Relaxed point defects in NaFSr6O6 (R-3)

Each is one defect in a periodic cell, named by the atoms that it adds and removes. Nearby atoms may have rearranged, and its site needn't be the most stable one. Unless it was free, the lattice is the bulk crystal's, which may come from another functional.

F in place of one O atom (F5Na4O23Sr24, charge +1), loosely relaxed in r2SCAN:
56
Lattice="-4.7914 -8.299 0 4.7914 -8.299 0 0 -5.5326 11.9183" pbc="T T T"
Sr -1.405 -7.169 0.087
Sr 2.121 -5.947 0.08
Sr -0.703 -3.486 0.083
O -2.114 -5.128 1.449
O 1.425 -3.914 1.449
O -0.692 -14.54 1.541
F -0.005 -11.049 1.512
O 3.362 -9.922 1.541
O 0.677 -7.581 1.472
O -2.652 -8.709 1.572
Sr 1.342 -14.961 2.821
Sr -4.087 -10.329 2.878
Sr 2.666 -7.89 2.888
Na 0.058 -5.441 2.868
Sr -0.68 -9.101 3.026
Sr -1.425 -12.689 3.072
Sr 2.128 -11.5 3.059
O 0.708 -13.15 4.409
O -2.115 -10.609 4.433
O 1.408 -9.436 4.416
F 0.036 -16.593 4.463
F -1.413 -7.157 4.499
O 2.094 -5.961 4.509
O -0.692 -3.509 4.52
Sr 2.637 -13.343 5.908
Sr -3.372 -12.222 5.869
Sr 0.763 -7.595 5.904
Sr -0.7 -14.562 6.042
Na -0.028 -11.039 5.976
Sr 3.382 -9.91 6.042
Sr -2.72 -8.754 6.097
O 0.703 -18.637 7.386
O -2.128 -16.18 7.39
O 1.452 -14.969 7.357
F -0.015 -5.544 7.403
O -1.422 -12.696 7.492
O 2.129 -11.495 7.472
O -0.699 -9.005 7.456
Sr 0.7 -13.11 8.857
Sr -2.105 -10.668 8.858
Sr 1.413 -9.452 8.854
Na -0.011 -16.604 8.958
Sr -2.685 -14.238 9.034
Sr 4.097 -11.796 9.039
Sr -1.407 -7.16 9.023
O 2.675 -13.411 10.375
O -3.362 -12.201 10.386
F 0.002 -11.069 10.423
O 0.693 -7.585 10.376
O -1.432 -18.221 10.469
O 2.122 -17.018 10.467
O -0.693 -14.556 10.464
Sr 0.698 -18.613 11.809
Sr -2.119 -16.19 11.821
Sr 1.417 -14.967 11.818
Na 4.777 -13.835 11.886

F in place of one O atom (F5Na4O23Sr24, charge -1), loosely relaxed in r2SCAN:
56
Lattice="-4.7914 -8.299 0 4.7914 -8.299 0 0 -5.5326 11.9183" pbc="T T T"
Sr -1.414 -7.148 0.093
Sr 2.1 -5.938 0.086
Sr -0.705 -3.478 0.095
O 0.69 -7.616 1.37
O -2.173 -5.089 1.419
O -0.731 -14.53 1.498
F 0.023 -11.031 1.459
O 3.387 -9.892 1.51
O -2.691 -8.673 1.527
O 1.421 -3.898 1.464
Sr 1.301 -14.93 2.804
Sr -4.083 -10.29 2.91
Sr 2.629 -7.852 2.902
Na 0.104 -5.379 2.923
Sr -1.379 -12.648 3.084
Sr 2.137 -11.442 3.069
Sr -0.715 -9.004 3.051
O 0.76 -13.083 4.392
O -2.118 -10.639 4.441
O 1.344 -9.421 4.417
F -0.038 -16.587 4.49
O -2.451 -14.244 4.512
O 4.085 -11.61 4.5
F -1.921 -7.419 4.543
Sr -3.438 -12.304 5.827
Sr 2.67 -13.391 5.876
Na -0.036 -11.056 5.94
Sr 0.73 -7.589 5.918
Sr -0.648 -14.544 6.066
Sr 3.338 -9.904 6.063
Sr -2.783 -8.867 6.176
O -2.086 -16.141 7.421
O 1.492 -15.003 7.411
O 0.616 -18.707 7.451
O -1.423 -12.69 7.516
O 2.113 -11.509 7.495
O -0.726 -9.023 7.489
F 0.015 -5.537 7.622
Sr 0.703 -13.132 8.835
Sr 1.407 -9.441 8.835
Sr -2.129 -10.692 8.856
Na -0.038 -16.601 8.985
Sr -2.671 -14.246 9.041
Sr 4.073 -11.804 9.049
Sr -1.41 -7.168 9.038
O 2.657 -13.407 10.384
O -3.374 -12.212 10.395
F -0.014 -11.068 10.397
O 0.7 -7.609 10.388
O -1.449 -18.199 10.479
O 2.122 -17.043 10.47
O -0.689 -14.557 10.486
Sr 0.687 -18.616 11.794
Sr -2.13 -16.173 11.837
Sr 1.421 -14.973 11.817
Na 4.761 -13.83 11.906

F in place of one O atom (F5Na4O23Sr24, atomic moments summing to 0.3 μB), relaxed in r2SCAN:
56
Lattice="-4.7914 -8.299 0 4.7914 -8.299 0 0 -5.5326 11.9183" pbc="T T T"
Sr -1.417 -7.152 0.099
Sr 2.103 -5.942 0.094
Sr -0.714 -3.484 0.091
O -2.137 -5.107 1.443
O -0.705 -14.545 1.508
F -0.012 -11.048 1.482
O 3.363 -9.905 1.507
O -2.673 -8.705 1.538
O 0.672 -7.587 1.457
O 1.417 -3.903 1.452
Sr 1.326 -14.956 2.811
Sr -4.105 -10.311 2.892
Sr 2.66 -7.883 2.895
Na 0.073 -5.423 2.904
Sr -0.701 -9.098 3.019
Sr -1.407 -12.688 3.08
Sr 2.123 -11.46 3.065
O 0.743 -13.12 4.384
O -2.126 -10.642 4.413
O 1.357 -9.41 4.408
F 0.014 -16.58 4.478
O -2.526 -14.284 4.496
O 4.062 -11.615 4.496
F -1.679 -7.37 4.487
Sr -3.445 -12.276 5.836
Sr 2.668 -13.363 5.899
Sr 0.722 -7.551 5.901
Na -0.038 -11.044 5.968
Sr -0.669 -14.544 6.059
Sr 3.341 -9.888 6.062
Sr -2.759 -8.826 6.133
O 0.651 -18.674 7.43
O -2.132 -16.134 7.419
O 1.468 -14.988 7.382
O -1.441 -12.693 7.511
O 2.116 -11.482 7.503
O -0.718 -9.01 7.486
F 0 -5.53 7.662
Sr 0.695 -13.11 8.84
Sr 1.396 -9.436 8.846
Sr -2.123 -10.68 8.857
Na -0.034 -16.6 8.974
Sr -1.423 -7.157 9.038
Sr -2.685 -14.238 9.057
Sr 4.079 -11.795 9.056
O 2.636 -13.399 10.389
O -3.363 -12.191 10.403
F -0.008 -11.067 10.423
O 0.684 -7.601 10.391
O -1.451 -18.206 10.487
O 2.107 -17.027 10.478
O -0.69 -14.553 10.486
Sr 0.684 -18.613 11.808
Sr -2.132 -16.178 11.822
Sr 1.413 -14.97 11.823
Na 4.766 -13.833 11.89
